Relaxed crystal structures

Ga4SbAs3 (Pmn21), relaxed in r2SCAN+rVV10:
{"group": "Pmn2_1", "cell": {"a": 8.118, "b": 7.026, "c": 6.7}, "sites": [["Sb", "2a", 0, 0.8348, 0], ["As", "2a", 0, 0.1734, 0.4999], ["As", "4b", 0.2514, 0.3347, -0.0002], ["Ga", "2a", 0, 0.8391, 0.3922], ["Ga", "2a", 0, 0.1854, 0.867], ["Ga", "4b", 0.2389, 0.341, 0.3672]]}

Ga4SbAs3 (I-42m), relaxed in r2SCAN+rVV10:
{"group": "I-42m", "cell": {"a": 5.764, "c": 11.51}, "sites": [["Sb", "2a", 0, 0, 0], ["As", "2b", 0, 0, 0.5], ["As", "4d", 0, 0.5, 0.25], ["Ga", "8i", 0.262, 0.262, 0.1292]]}

Ga4SbAs3 (Pmc21), relaxed in r2SCAN+rVV10:
{"group": "Pmc2_1", "cell": {"a": 8.134, "b": 7.036, "c": 13.351}, "sites": [["Sb", "2a", 0, 0.6648, 0], ["As", "2b", 0.5, 0.6613, 0.0001], ["As", "4c", 0.2501, 0.1683, 0.0008], ["Sb", "2b", 0.5, -0.0011, 0.2516], ["As", "2a", 0, 0.0006, 0.2514], ["As", "4c", 0.249, 0.5007, 0.2509], ["Ga", "2a", 0, 0.67, 0.1956], ["Ga", "2b", 0.5, 0.649, 0.184], ["Ga", "4c", 0.2382, 0.1739, 0.1865], ["Ga", "2b", 0.5, 0.0038, 0.4476], ["Ga", "2a", 0, 0.9864, 0.4348], ["Ga", "4c", 0.2618, 0.5067, 0.4341]]}

Ga4SbAs3 (P2221), relaxed in r2SCAN+rVV10:
{"group": "P222_1", "cell": {"a": 5.768, "b": 11.515, "c": 5.761}, "sites": [["Sb", "2c", 0, 0.8714, 0.25], ["As", "2c", 0, 0.3797, 0.25], ["As", "2d", 0.5, 0.13, 0.25], ["As", "2d", 0.5, 0.6208, 0.25], ["Ga", "2a", 0.2728, 0, 0], ["Ga", "2b", 0.2468, 0.5, 0], ["Ga", "4e", 0.7427, 0.2588, 0.0118]]}
